Relaxed structures from a DFT study of these cases:
- dicarbonyl(methylcyclopentadienyl)(nitrosyl)molybdenum adsorbed on a full inhibitor layer of acetylacetone (enol) (bound by Hacac + OH* → C5H7O2* + H2O; 3.6 per nm²) on amorphous Al2O3 with 7.2 OH per nm²
- the reaction [C5H7O2]* + Mo(MeCp)(CO)2(NO) → [C5H7O2]Mo(MeCp)(CO)(NO)* + CO (Mo(MeCp)(CO)2(NO) = dicarbonyl(methylcyclopentadienyl)(nitrosyl)molybdenum) at a full inhibitor layer of acetylacetone (enol) (bound by Hacac + OH* → C5H7O2* + H2O; 3.6 per nm²) on amorphous Al2O3 with 7.2 OH per nm²
- the reaction Mo(MeCp)(CO)2(NO) → Mo(MeCp)(CO)(NO)* + CO (Mo(MeCp)(CO)2(NO) = dicarbonyl(methylcyclopentadienyl)(nitrosyl)molybdenum) at a full inhibitor layer of acetylacetone (enol) (bound by Hacac + OH* → C5H7O2* + H2O; 3.6 per nm²) on amorphous Al2O3 with 7.2 OH per nm²
- the reaction O-H* + Mo(MeCp)(CO)2(NO) → O-Mo(CO)2(NO)* + MeCpH (Mo(MeCp)(CO)2(NO) = dicarbonyl(methylcyclopentadienyl)(nitrosyl)molybdenum) at a full inhibitor layer of acetylacetone (enol) (bound by Hacac + OH* → C5H7O2* + H2O; 3.6 per nm²) on amorphous Al2O3 with 7.2 OH per nm²
- dicarbonyl(methylcyclopentadienyl)(nitrosyl)molybdenum adsorbed on a full inhibitor layer of acetylacetone (enol) (bound by Hacac + OH* → C5H7O2* + H2O; 3.6 per nm²), less one molecule per cell, on amorphous Al2O3 with 7.2 OH per nm²
- the reaction O-H* + Mo(MeCp)(CO)2(NO) → O-Mo(CO)2(NO)* + MeCpH (Mo(MeCp)(CO)2(NO) = dicarbonyl(methylcyclopentadienyl)(nitrosyl)molybdenum) at a full inhibitor layer of acetylacetone (enol) (bound by Hacac + OH* → C5H7O2* + H2O; 3.6 per nm²), less one molecule per cell, on amorphous Al2O3 with 7.2 OH per nm²
- the reaction Mo(MeCp)(CO)2(NO) → Mo(MeCp)(CO)(NO)* + CO (Mo(MeCp)(CO)2(NO) = dicarbonyl(methylcyclopentadienyl)(nitrosyl)molybdenum) at a full inhibitor layer of acetylacetone (enol) (bound by Hacac + OH* → C5H7O2* + H2O; 3.6 per nm²), less one molecule per cell, on amorphous Al2O3 with 7.2 OH per nm²
- the reaction [C5H7O2]* + Mo(MeCp)(CO)2(NO) → [C5H7O2]Mo(MeCp)(CO)(NO)* + CO (Mo(MeCp)(CO)2(NO) = dicarbonyl(methylcyclopentadienyl)(nitrosyl)molybdenum) at a full inhibitor layer of acetylacetone (enol) (bound by Hacac + OH* → C5H7O2* + H2O; 3.6 per nm²), less one molecule per cell, on amorphous Al2O3 with 7.2 OH per nm²

They can include metastable forms and reference structures, such as a clean host or a free molecule. Learned potentials proposed many of the starting structures, and made any amorphous part.

A slab (Al36C28H45MoNO68), relaxed in r2SCAN+rVV10 with the first 52 atoms held:
179
Lattice="10.3634 0 0 -0.0736 10.699 0 0 0 32.5" pbc="T T F"
H 0.559 4.656 6
H 9.607 0.713 6.199
H 5.632 10.403 6.731
O 0.467 5.129 6.829
O 9.748 10.666 6.761
H 9.216 6.821 7.071
O 5.081 10.394 7.52
H 5.85 3.325 7.611
H 1.074 0.032 7.696
O 8.667 6.339 7.703
O 9.895 2.857 7.856
O 7.309 9.059 7.923
O 7.394 1.112 8.008
O 5.21 2.731 8.013
O 2.407 3.369 8.13
Al 9.449 4.684 8.081
Al 1.776 5.05 8.104
O 2.843 6.349 8.106
Al 8.641 10.293 8.097
O 1.708 0.529 8.281
Al 1.059 2.227 8.485
Al 5.694 1.061 8.626
O 7.882 4.029 8.639
O 9.609 8.793 8.656
Al 8.473 2.212 8.85
Al 5.698 9.097 8.78
Al 8.071 7.672 8.858
O 3.776 9.044 9.201
Al 3.864 3.176 9.336
O 0.419 4.942 9.326
O 9.387 0.712 9.424
Al 3.141 7.388 9.432
O 4.031 1.361 9.509
O 6.329 7.542 9.528
Al 2.936 10.63 9.5
O 5.972 10.427 9.972
Al 6.879 4.149 10.114
O 0.801 2.328 10.245
O 5.134 4.168 10.174
Al 10.305 8.272 10.16
O 1.593 7.613 10.329
O 9.011 7.104 10.36
O 7.605 2.534 10.503
O 2.728 4.054 10.619
Al 0.226 0.58 10.739
O 4.096 6.629 10.674
Al 0.954 4.024 10.781
O 1.936 10.629 10.955
O 7.274 5.504 11.122
Al 5.875 6.843 11.183
O 9.971 9.604 11.252
Al 4.009 4.947 11.604
Al 5.906 10.123 11.65
Al 8.881 5.947 11.722
O 10.027 4.578 11.921
Al 8.034 1.828 12.087
Al 2.004 7.267 12.061
O 9.724 1.273 12.224
O 6.417 8.443 12.202
O 2.477 5.644 12.534
O 4.406 10.486 12.536
O 6.871 0.597 12.577
O 5.233 5.972 12.605
O 0.28 7.418 12.631
O 4.557 3.528 12.726
Al 2.551 10.408 12.691
Al 10.097 9.12 12.891
O 2.736 8.548 13.043
O 7.73 3.163 13.189
O 2.356 1.378 13.381
O 8.623 5.935 13.588
O 0.836 10.238 13.583
Al 6.058 3.284 13.745
Al 0.334 1.224 13.765
Al 3.537 2.568 13.819
Al 9.576 4.319 13.795
Al 7.115 8.443 13.885
O 0.381 2.983 14.027
O 8.873 8.544 14.003
Al 5.385 0.195 14.061
Al 2.292 5.317 14.257
Al 5.17 6.094 14.303
Al 10.016 7.005 14.391
O 5.097 1.876 14.482
H 1.212 3.261 14.507
O 0.587 5.503 14.537
O 2.744 3.758 14.799
O 3.517 6.552 14.804
O 6.519 7.106 14.839
O 6.698 9.946 14.754
O 6.038 4.649 14.856
Al 2.916 8.291 14.879
O 3.939 9.899 14.997
O 9.371 1.089 15.066
O 1.05 8.092 15.147
O 8.708 4.15 15.44
Al 7.552 5.569 15.357
H 0.621 8.88 15.529
Al 7.991 10.677 15.772
H 3.987 10.066 15.962
O 7.378 1.65 16.146
O 9.053 6.687 16.062
Al 8.994 2.573 16.168
O 9.463 9.699 16.483
O 0.418 2.603 16.729
O 3.205 8.318 16.711
H 6.676 1.799 16.783
H 1.484 0.062 16.931
H 2.839 3.373 16.962
H 0.929 5.502 16.97
O 6.791 5.659 17.105
H 1.131 7.229 17.05
H 2.97 5.773 17.198
C 9.508 6.468 17.271
O 7.099 10.122 17.404
H 4.672 5.998 17.468
C 0.598 6.4 17.502
C 9.887 10.12 17.627
H 2.852 1.851 17.827
C 0.98 2.868 17.847
C 3.683 6.265 17.848
C 3.528 7.753 17.812
H 1.466 9.263 17.828
C 0.987 10.242 17.794
C 2.469 2.878 17.863
O 8.505 2.887 18.001
O 3.912 10.659 17.983
C 7.327 5.904 18.22
C 8.68 6.223 18.346
C 7.648 10.307 18.533
H 0.827 6.298 18.56
H 1.313 0.095 18.697
C 9.034 10.448 18.673
H 2.856 3.351 18.766
H 3.587 5.881 18.864
C 9.227 3.038 19.04
C 0.255 3.097 19.019
C 3.705 8.509 18.964
C 3.754 9.94 18.98
H 9.136 6.181 19.324
H 5.817 4.966 19.413
C 6.479 5.83 19.452
H 5.849 6.725 19.485
H 9.529 0.045 19.624
H 6.136 0.51 19.602
C 6.767 10.386 19.732
H 6.168 9.473 19.792
H 0.788 3.256 19.946
H 3.784 7.984 19.91
H 0.749 8.722 20.005
H 7.446 3.252 20.211
H 3.848 0.964 20.278
C 3.571 10.595 20.34
C 8.512 3.1 20.36
H 7.091 5.8 20.352
H 8.527 8.287 20.594
H 2.536 10.459 20.67
H 7.334 10.524 20.651
H 8.657 2.152 20.889
C 0.368 8.275 20.912
H 8.923 3.884 20.999
H 4.208 10.141 21.102
C 9.367 8.052 21.227
O 1.016 1.594 22.04
C 1.157 7.791 21.994
H 2.235 7.809 22.053
N 0.576 0.546 22.332
C 9.32 7.42 22.509
Mo 10.189 9.616 22.768
H 8.428 7.109 23.033
C 0.284 7.253 22.982
C 8.437 10.419 23.191
O 7.475 0.171 23.414
H 0.848 5.503 24.055
C 0.695 6.569 24.244
H 1.628 6.975 24.632
C 0.356 9.854 24.656
H 10.295 6.663 25.016
O 0.69 9.946 25.753

A slab (Al36C28H45MoNO68), relaxed in r2SCAN+rVV10 with the first 52 atoms held:
179
Lattice="10.3634 0 0 -0.0736 10.699 0 0 0 32.5" pbc="T T F"
H 0.559 4.656 6
H 9.607 0.713 6.199
H 5.632 10.403 6.731
O 0.467 5.129 6.829
O 9.748 10.666 6.761
H 9.216 6.821 7.071
O 5.081 10.394 7.52
H 5.85 3.325 7.611
H 1.074 0.032 7.696
O 8.667 6.339 7.703
O 9.895 2.857 7.856
O 7.309 9.059 7.923
O 7.394 1.112 8.008
O 5.21 2.731 8.013
O 2.407 3.369 8.13
Al 9.449 4.684 8.081
Al 1.776 5.05 8.104
O 2.843 6.349 8.106
Al 8.641 10.293 8.097
O 1.708 0.529 8.281
Al 1.059 2.227 8.485
Al 5.694 1.061 8.626
O 7.882 4.029 8.639
O 9.609 8.793 8.656
Al 8.473 2.212 8.85
Al 5.698 9.097 8.78
Al 8.071 7.672 8.858
O 3.776 9.044 9.201
Al 3.864 3.176 9.336
O 0.419 4.942 9.326
O 9.387 0.712 9.424
Al 3.141 7.388 9.432
O 4.031 1.361 9.509
O 6.329 7.542 9.528
Al 2.936 10.63 9.5
O 5.972 10.427 9.972
Al 6.879 4.149 10.114
O 0.801 2.328 10.245
O 5.134 4.168 10.174
Al 10.305 8.272 10.16
O 1.593 7.613 10.329
O 9.011 7.104 10.36
O 7.605 2.534 10.503
O 2.728 4.054 10.619
Al 0.226 0.58 10.739
O 4.096 6.629 10.674
Al 0.954 4.024 10.781
O 1.936 10.629 10.955
O 7.274 5.504 11.122
Al 5.875 6.843 11.183
O 9.971 9.604 11.252
Al 4.009 4.947 11.604
Al 5.912 10.116 11.648
Al 8.882 5.95 11.726
O 10.033 4.586 11.927
Al 8.036 1.823 12.085
Al 2.001 7.262 12.059
O 9.728 1.275 12.222
O 6.422 8.439 12.211
O 2.476 5.644 12.544
O 4.415 10.492 12.527
O 6.883 0.582 12.58
O 5.232 5.974 12.603
O 0.277 7.413 12.63
O 4.555 3.522 12.713
Al 2.561 10.41 12.686
Al 10.101 9.119 12.891
O 2.741 8.549 13.027
O 7.725 3.156 13.18
O 2.363 1.376 13.384
O 8.631 5.937 13.601
O 0.839 10.242 13.58
Al 6.057 3.284 13.724
Al 0.343 1.231 13.758
Al 3.547 2.564 13.817
Al 9.599 4.33 13.804
Al 7.12 8.443 13.898
O 0.403 2.993 14.011
O 8.879 8.546 14.011
Al 5.407 0.195 14.055
Al 2.296 5.322 14.273
Al 5.174 6.096 14.3
Al 10.02 7.009 14.401
O 5.113 1.876 14.474
H 1.234 3.263 14.497
O 0.592 5.512 14.572
O 2.757 3.758 14.795
O 6.037 4.645 14.83
O 3.526 6.558 14.809
O 6.721 9.951 14.773
O 6.52 7.104 14.851
Al 2.927 8.297 14.855
O 3.964 9.891 14.972
O 9.378 1.112 15.061
O 1.059 8.097 15.122
O 8.709 4.141 15.431
Al 7.547 5.549 15.358
H 0.637 8.899 15.487
Al 8.036 10.66 15.785
H 4.015 10.074 15.939
O 9.017 6.701 16.093
O 7.415 1.607 16.229
Al 9 2.578 16.176
O 9.569 9.724 16.434
O 0.433 2.642 16.72
O 3.184 8.335 16.686
H 1.537 0.227 16.796
H 6.718 1.738 16.875
H 2.844 3.487 16.937
H 0.998 7.372 16.983
O 6.772 5.515 17.089
H 2.782 5.888 17.303
C 9.334 6.752 17.355
O 7.227 10.016 17.439
H 4.515 5.944 17.475
C 10.019 10.16 17.565
O 4.143 0.015 17.746
H 2.906 1.933 17.724
H 1.647 9.429 17.674
C 1.112 10.375 17.672
C 1.011 2.909 17.826
C 2.499 2.947 17.822
C 0.382 6.954 17.766
C 3.554 7.818 17.792
C 3.581 6.324 17.897
O 8.537 2.934 18.019
H 0.766 5.96 18.019
C 7.201 5.895 18.213
C 8.437 6.517 18.383
H 1.437 0.23 18.573
C 7.814 10.161 18.554
H 2.891 3.388 18.739
H 0.425 7.564 18.669
C 9.192 10.397 18.652
C 3.947 10.061 18.792
H 3.503 5.985 18.93
C 3.861 8.632 18.875
C 0.299 3.11 19.015
C 9.269 3.048 19.052
H 5.732 4.745 19.249
C 6.355 5.621 19.419
H 8.784 6.707 19.39
H 5.705 6.484 19.589
H 9.631 10.677 19.598
H 6.434 0.292 19.837
H 4.01 8.17 19.844
H 6.336 9.235 19.761
C 6.995 10.104 19.799
H 0.848 3.23 19.939
H 4.258 1.139 19.99
C 3.893 0.119 20.105
H 7.501 2.947 20.252
H 6.963 5.496 20.311
H 2.833 0.165 20.381
C 8.571 3.088 20.384
H 0.186 5.541 20.357
H 1.931 7.588 20.373
H 7.616 10.068 20.692
H 8.744 4.045 20.884
H 4.346 10.321 20.921
H 8.968 2.307 21.037
C 0.734 5.898 21.216
C 1.651 6.982 21.223
O 7.299 7.5 21.96
O 0.185 10.623 21.981
N 8.442 7.57 22.22
C 0.034 9.505 22.225
C 0.687 5.353 22.53
C 2.191 7.111 22.541
H 3.177 9.015 22.452
Mo 10.214 7.583 22.619
H 4.252 7.647 22.728
H 0.088 4.516 22.855
C 3.267 8.058 22.966
C 1.579 6.107 23.338
H 3.233 8.243 24.039
H 1.769 5.944 24.389
C 9.826 8.037 24.503
O 9.62 8.269 25.61

A slab (Al36C28H45MoNO68), relaxed in r2SCAN+rVV10 with the first 52 atoms held:
179
Lattice="10.3634 0 0 -0.0736 10.699 0 0 0 32.5" pbc="T T F"
H 0.559 4.656 6
H 9.607 0.713 6.199
H 5.632 10.403 6.731
O 0.467 5.129 6.829
O 9.748 10.666 6.761
H 9.216 6.821 7.071
O 5.081 10.394 7.52
H 5.85 3.325 7.611
H 1.074 0.032 7.696
O 8.667 6.339 7.703
O 9.895 2.857 7.856
O 7.309 9.059 7.923
O 7.394 1.112 8.008
O 5.21 2.731 8.013
O 2.407 3.369 8.13
Al 9.449 4.684 8.081
Al 1.776 5.05 8.104
O 2.843 6.349 8.106
Al 8.641 10.293 8.097
O 1.708 0.529 8.281
Al 1.059 2.227 8.485
Al 5.694 1.061 8.626
O 7.882 4.029 8.639
O 9.609 8.793 8.656
Al 8.473 2.212 8.85
Al 5.698 9.097 8.78
Al 8.071 7.672 8.858
O 3.776 9.044 9.201
Al 3.864 3.176 9.336
O 0.419 4.942 9.326
O 9.387 0.712 9.424
Al 3.141 7.388 9.432
O 4.031 1.361 9.509
O 6.329 7.542 9.528
Al 2.936 10.63 9.5
O 5.972 10.427 9.972
Al 6.879 4.149 10.114
O 0.801 2.328 10.245
O 5.134 4.168 10.174
Al 10.305 8.272 10.16
O 1.593 7.613 10.329
O 9.011 7.104 10.36
O 7.605 2.534 10.503
O 2.728 4.054 10.619
Al 0.226 0.58 10.739
O 4.096 6.629 10.674
Al 0.954 4.024 10.781
O 1.936 10.629 10.955
O 7.274 5.504 11.122
Al 5.875 6.843 11.183
O 9.971 9.604 11.252
Al 4.009 4.947 11.604
Al 8.881 5.947 11.72
Al 5.906 10.123 11.65
O 10.024 4.575 11.918
Al 8.032 1.826 12.087
Al 2.004 7.267 12.059
O 9.723 1.272 12.226
O 6.415 8.444 12.204
O 2.479 5.646 12.532
O 4.407 10.489 12.534
O 6.875 0.591 12.581
O 5.233 5.972 12.606
O 0.28 7.417 12.626
O 4.556 3.529 12.728
Al 2.552 10.41 12.692
Al 10.098 9.12 12.891
O 2.734 8.548 13.04
O 7.728 3.161 13.189
O 2.355 1.38 13.382
O 8.62 5.933 13.583
O 0.836 10.238 13.586
Al 6.057 3.286 13.747
Al 0.332 1.222 13.769
Al 3.537 2.568 13.821
Al 9.572 4.315 13.79
Al 7.115 8.448 13.886
O 0.377 2.981 14.029
O 8.872 8.543 13.999
Al 5.382 0.193 14.065
Al 2.294 5.317 14.254
Al 5.169 6.097 14.304
Al 10.014 7.001 14.382
O 5.098 1.877 14.483
H 1.208 3.261 14.506
O 0.586 5.497 14.519
O 2.742 3.759 14.8
O 3.515 6.554 14.808
O 6.519 7.109 14.838
O 6.697 9.947 14.768
O 6.037 4.651 14.86
Al 2.911 8.294 14.874
O 3.934 9.902 14.989
O 9.371 1.089 15.078
O 1.045 8.083 15.145
O 8.704 4.15 15.439
Al 7.553 5.574 15.354
H 0.613 8.862 15.54
Al 7.989 10.678 15.787
O 9.061 6.681 16.049
H 3.971 10.092 15.954
O 7.377 1.649 16.159
Al 8.99 2.576 16.173
O 9.462 9.692 16.486
O 0.412 2.62 16.74
O 3.185 8.327 16.705
H 6.669 1.798 16.79
H 0.948 5.476 16.805
H 1.496 0.06 16.893
H 2.816 3.446 16.98
O 6.796 5.683 17.109
H 1.165 7.181 17.091
C 9.535 6.419 17.244
H 2.997 5.822 17.291
C 0.627 6.306 17.444
O 7.116 10.132 17.446
H 4.706 6.06 17.506
C 9.907 10.127 17.616
O 4.021 0.031 17.811
H 2.865 1.902 17.792
C 3.565 7.822 17.814
H 1.482 9.264 17.797
C 1.007 10.244 17.763
C 0.973 2.881 17.859
C 2.461 2.919 17.869
C 3.727 6.337 17.904
O 8.498 2.905 18.006
C 7.352 5.915 18.218
C 8.718 6.184 18.326
H 0.86 6.077 18.48
C 7.688 10.326 18.562
H 1.342 0.097 18.663
C 9.075 10.474 18.673
H 2.846 3.373 18.783
H 3.663 5.986 18.934
C 3.786 8.637 18.917
C 3.819 10.068 18.853
C 0.245 3.092 19.033
C 9.216 3.055 19.047
H 9.183 6.116 19.298
H 5.838 5.028 19.446
C 6.519 5.879 19.461
H 5.91 6.788 19.487
H 9.592 0.091 19.608
H 6.237 0.558 19.693
H 6.207 9.512 19.84
C 6.836 10.403 19.784
H 1.178 7.919 19.897
H 3.912 8.171 19.888
H 0.775 3.243 19.964
H 4.025 1.143 20.071
C 3.716 0.103 20.171
H 7.424 3.238 20.204
H 2.657 0.085 20.447
C 8.498 3.16 20.362
H 7.143 5.853 20.353
H 9.01 8.589 20.507
H 7.428 10.505 20.694
C 0.616 7.577 20.756
H 8.855 4.018 20.936
H 8.71 2.271 20.962
H 4.186 10.324 20.987
H 2.352 5.075 21.134
C 9.642 7.937 21.091
H 3.202 6.606 21.333
C 2.415 5.977 21.749
C 1.097 6.678 21.751
O 0.476 0.995 22.003
C 9.295 7.282 22.3
N 0.521 10.577 22.353
C 0.063 6.508 22.709
H 2.708 5.676 22.755
H 8.345 7.34 22.809
Mo 0.649 8.819 22.767
C 2.565 8.967 23.234
O 3.698 9.003 23.441
H 0.121 5.881 23.587
C 0.144 9.123 24.662
O 10.177 9.275 25.752

A slab (Al36C28H45MoNO68), relaxed in r2SCAN+rVV10 with the first 52 atoms held:
179
Lattice="10.3634 0 0 -0.0736 10.699 0 0 0 32.5" pbc="T T F"
H 0.559 4.656 6
H 9.607 0.713 6.199
H 5.632 10.403 6.731
O 0.467 5.129 6.829
O 9.748 10.666 6.761
H 9.216 6.821 7.071
O 5.081 10.394 7.52
H 5.85 3.325 7.611
H 1.074 0.032 7.696
O 8.667 6.339 7.703
O 9.895 2.857 7.856
O 7.309 9.059 7.923
O 7.394 1.112 8.008
O 5.21 2.731 8.013
O 2.407 3.369 8.13
Al 9.449 4.684 8.081
Al 1.776 5.05 8.104
O 2.843 6.349 8.106
Al 8.641 10.293 8.097
O 1.708 0.529 8.281
Al 1.059 2.227 8.485
Al 5.694 1.061 8.626
O 7.882 4.029 8.639
O 9.609 8.793 8.656
Al 8.473 2.212 8.85
Al 5.698 9.097 8.78
Al 8.071 7.672 8.858
O 3.776 9.044 9.201
Al 3.864 3.176 9.336
O 0.419 4.942 9.326
O 9.387 0.712 9.424
Al 3.141 7.388 9.432
O 4.031 1.361 9.509
O 6.329 7.542 9.528
Al 2.936 10.63 9.5
O 5.972 10.427 9.972
Al 6.879 4.149 10.114
O 0.801 2.328 10.245
O 5.134 4.168 10.174
Al 10.305 8.272 10.16
O 1.593 7.613 10.329
O 9.011 7.104 10.36
O 7.605 2.534 10.503
O 2.728 4.054 10.619
Al 0.226 0.58 10.739
O 4.096 6.629 10.674
Al 0.954 4.024 10.781
O 1.936 10.629 10.955
O 7.274 5.504 11.122
Al 5.875 6.843 11.183
O 9.971 9.604 11.252
Al 4.009 4.947 11.604
Al 5.918 10.127 11.647
Al 8.894 5.951 11.744
O 10.015 4.563 11.935
Al 8.052 1.83 12.086
Al 1.984 7.247 12.072
O 9.723 1.248 12.216
O 6.42 8.452 12.206
O 2.458 5.621 12.544
O 4.392 10.455 12.509
O 6.863 0.626 12.559
O 5.234 5.974 12.6
O 0.242 7.388 12.628
O 4.587 3.532 12.714
Al 2.539 10.356 12.671
Al 10.047 9.103 12.877
O 2.752 8.504 13.049
O 7.796 3.145 13.268
O 2.368 1.33 13.371
O 0.866 10.164 13.548
O 8.608 5.901 13.643
Al 0.273 1.133 13.794
Al 3.522 2.561 13.751
Al 6.076 3.279 13.756
Al 9.482 4.234 13.84
Al 7.09 8.473 13.899
Al 5.292 0.17 14.039
O 0.306 2.908 14.029
O 8.843 8.523 13.993
Al 2.268 5.283 14.275
Al 5.177 6.087 14.294
O 5.073 1.86 14.436
Al 10.011 6.995 14.423
H 1.144 3.192 14.477
O 0.575 5.488 14.614
O 6.61 9.985 14.743
O 2.728 3.71 14.77
O 6.087 4.663 14.84
O 3.522 6.511 14.796
O 6.482 7.142 14.855
Al 2.922 8.215 14.918
O 9.42 0.623 14.979
H 0.803 9.024 15.039
O 3.922 9.82 15.003
O 1.065 8.086 15.126
Al 7.561 5.65 15.398
Al 7.944 0.199 15.637
O 8.775 4.284 15.618
H 2.429 1.146 15.738
H 4.02 9.942 15.962
O 8.982 6.899 16.095
O 7.056 1.666 16.247
O 0.545 2.513 16.587
H 4.505 2.958 16.575
C 2.347 1.077 16.823
O 3.172 8.284 16.809
Al 9.644 3.692 16.993
H 2.654 5.599 17
H 4.398 5.823 17.007
H 1.806 0.154 17.053
C 6.056 1.596 17.087
O 6.822 5.623 17.11
H 5.931 3.7 17.242
H 10.155 9.073 17.17
O 7.728 9.989 17.22
H 3.316 0.99 17.294
C 1.565 2.233 17.309
C 5.281 2.832 17.335
C 9.225 7.178 17.355
H 0.913 7.749 17.391
C 3.487 6.011 17.574
H 8.01 2.331 17.701
C -0.055 8.131 17.7
C 5.805 0.446 17.815
C 3.289 7.482 17.823
C 6.662 10.107 17.938
O 0.306 4.679 18.086
O 8.637 2.879 18.187
C 7.283 5.955 18.247
H 4.816 2.797 18.318
C 8.489 6.643 18.395
H 4.981 0.446 18.516
C 1.883 2.95 18.467
H 3.559 5.464 18.51
H 5.587 8.466 18.689
C 1.229 4.128 18.815
H -0.044 8.321 18.771
C 6.409 9.114 19.011
H 2.684 2.587 19.097
O 2.925 10.221 19.053
H 0.582 0.577 19.216
C 3.235 7.876 19.151
H 7.28 8.503 19.21
H 5.496 6.212 19.334
C 6.437 5.667 19.438
H 8.818 6.869 19.399
H 6.198 4.603 19.476
C 3.02 9.181 19.711
H 8.672 9.89 19.81
H 1.566 5.935 19.869
H 3.363 7.081 19.873
H 6.061 9.612 19.918
C 10.351 0.689 20.11
C 1.568 4.862 20.064
Mo 8.49 2.258 20.319
N 6.705 2.278 20.434
H 6.92 5.961 20.365
C 9.108 10.662 20.419
H 2.524 4.549 20.485
O 5.526 2.183 20.634
H 0.781 4.674 20.797
C 8.67 4.022 21.082
C 0.256 1.587 21.167
H 1.109 2.245 21.237
C 2.886 9.263 21.218
H 1.822 9.336 21.465
H 3.359 10.18 21.57
C 8.705 0.437 21.683
O 8.822 5 21.708
H 3.299 8.398 21.738
H 7.831 0.08 22.209
C 9.599 1.437 22.169
O 5.632 4.66 22.594
C 6.105 3.792 23.136
C 9.592 2.058 23.525
H 9.995 3.071 23.5
H 8.58 2.111 23.925
H 10.202 1.471 24.217

A slab (Al36C27H45MoNO67), relaxed in r2SCAN+rVV10 with the first 52 atoms held:
177
Lattice="10.3634 0 0 -0.0736 10.699 0 0 0 32.5" pbc="T T F"
H 0.559 4.656 6
H 9.607 0.713 6.199
H 5.632 10.403 6.731
O 0.467 5.129 6.829
O 9.748 10.666 6.761
H 9.216 6.821 7.071
O 5.081 10.394 7.52
H 5.85 3.325 7.611
H 1.074 0.032 7.696
O 8.667 6.339 7.703
O 9.895 2.857 7.856
O 7.309 9.059 7.923
O 7.394 1.112 8.008
O 5.21 2.731 8.013
O 2.407 3.369 8.13
Al 9.449 4.684 8.081
Al 1.776 5.05 8.104
O 2.843 6.349 8.106
Al 8.641 10.293 8.097
O 1.708 0.529 8.281
Al 1.059 2.227 8.485
Al 5.694 1.061 8.626
O 7.882 4.029 8.639
O 9.609 8.793 8.656
Al 8.473 2.212 8.85
Al 5.698 9.097 8.78
Al 8.071 7.672 8.858
O 3.776 9.044 9.201
Al 3.864 3.176 9.336
O 0.419 4.942 9.326
O 9.387 0.712 9.424
Al 3.141 7.388 9.432
O 4.031 1.361 9.509
O 6.329 7.542 9.528
Al 2.936 10.63 9.5
O 5.972 10.427 9.972
Al 6.879 4.149 10.114
O 0.801 2.328 10.245
O 5.134 4.168 10.174
Al 10.305 8.272 10.16
O 1.593 7.613 10.329
O 9.011 7.104 10.36
O 7.605 2.534 10.503
O 2.728 4.054 10.619
Al 0.226 0.58 10.739
O 4.096 6.629 10.674
Al 0.954 4.024 10.781
O 1.936 10.629 10.955
O 7.274 5.504 11.122
Al 5.875 6.843 11.183
O 9.971 9.604 11.252
Al 4.009 4.947 11.604
Al 5.919 10.127 11.647
Al 8.894 5.951 11.744
O 10.016 4.563 11.935
Al 8.052 1.83 12.086
Al 1.985 7.247 12.072
O 9.724 1.248 12.216
O 6.42 8.451 12.206
O 2.458 5.621 12.544
O 4.392 10.455 12.51
O 6.865 0.625 12.558
O 5.234 5.974 12.6
O 0.243 7.389 12.629
O 4.587 3.532 12.714
Al 2.539 10.356 12.671
Al 10.045 9.103 12.877
O 2.753 8.504 13.05
O 7.796 3.145 13.267
O 2.368 1.329 13.372
O 0.866 10.164 13.549
O 8.608 5.902 13.642
Al 0.272 1.133 13.794
Al 3.522 2.561 13.751
Al 6.076 3.278 13.756
Al 9.483 4.235 13.84
Al 7.09 8.473 13.899
Al 5.291 0.17 14.04
O 0.306 2.908 14.03
O 8.843 8.523 13.994
Al 2.268 5.283 14.274
Al 5.178 6.087 14.294
O 5.072 1.859 14.436
Al 10.012 6.996 14.424
H 1.145 3.192 14.476
O 0.575 5.489 14.614
O 6.61 9.984 14.743
O 2.728 3.71 14.769
O 6.086 4.663 14.839
O 3.522 6.51 14.797
O 6.482 7.141 14.856
Al 2.923 8.214 14.919
O 9.419 0.622 14.978
H 0.807 9.026 15.027
O 3.922 9.82 15.004
O 1.066 8.088 15.127
Al 7.561 5.65 15.397
Al 7.944 0.199 15.638
O 8.774 4.283 15.616
H 2.427 1.137 15.74
H 4.02 9.942 15.963
O 8.984 6.897 16.097
O 7.056 1.667 16.244
O 0.542 2.506 16.587
H 4.497 2.948 16.582
C 2.345 1.073 16.825
O 3.176 8.283 16.81
Al 9.642 3.688 16.991
H 2.66 5.6 17
H 4.403 5.823 17.012
H 1.8 0.152 17.057
C 6.061 1.599 17.089
O 6.823 5.621 17.11
H 5.926 3.704 17.227
H 10.165 9.066 17.182
O 7.73 9.987 17.221
H 3.314 0.985 17.296
C 1.565 2.232 17.307
C 5.282 2.833 17.335
C 9.227 7.173 17.357
H 0.916 7.734 17.385
C 3.491 6.011 17.576
H 8 2.341 17.714
C -0.047 8.118 17.704
C 5.814 0.452 17.824
C 3.293 7.482 17.824
C 6.669 10.112 17.945
O 0.308 4.683 18.073
O 8.636 2.884 18.193
C 7.285 5.948 18.248
H 4.828 2.805 18.324
C 8.488 6.639 18.397
H 4.993 0.455 18.529
C 1.886 2.956 18.46
H 3.56 5.465 18.513
H 5.568 8.501 18.728
C 1.228 4.132 18.806
H -0.029 8.3 18.776
C 6.417 9.126 19.026
H 2.688 2.596 19.09
O 2.961 10.226 19.056
H 0.599 0.573 19.183
C 3.234 7.876 19.151
H 7.277 8.493 19.205
H 5.512 6.221 19.349
C 6.44 5.651 19.438
H 8.818 6.863 19.401
H 6.177 4.593 19.453
C 3.018 9.182 19.711
H 8.695 9.876 19.771
H 1.569 5.937 19.864
H 3.347 7.079 19.873
H 6.108 9.638 19.938
C 0.009 0.673 20.081
C 1.56 4.864 20.057
Mo 8.509 2.242 20.324
H 6.936 5.914 20.368
C 9.131 10.642 20.386
N 6.726 2.296 20.467
H 2.508 4.542 20.488
O 5.548 2.246 20.675
H 0.762 4.682 20.781
C 0.285 1.556 21.148
C 8.678 3.993 21.111
H 1.136 2.216 21.222
C 2.833 9.258 21.214
H 1.763 9.357 21.423
H 3.315 10.163 21.587
C 8.735 0.401 21.659
O 8.816 4.966 21.746
H 3.207 8.382 21.743
H 7.867 0.033 22.186
C 9.632 1.395 22.152
C 9.637 1.997 23.517
H 10.036 3.012 23.502
H 8.63 2.04 23.931
H 10.257 1.403 24.195
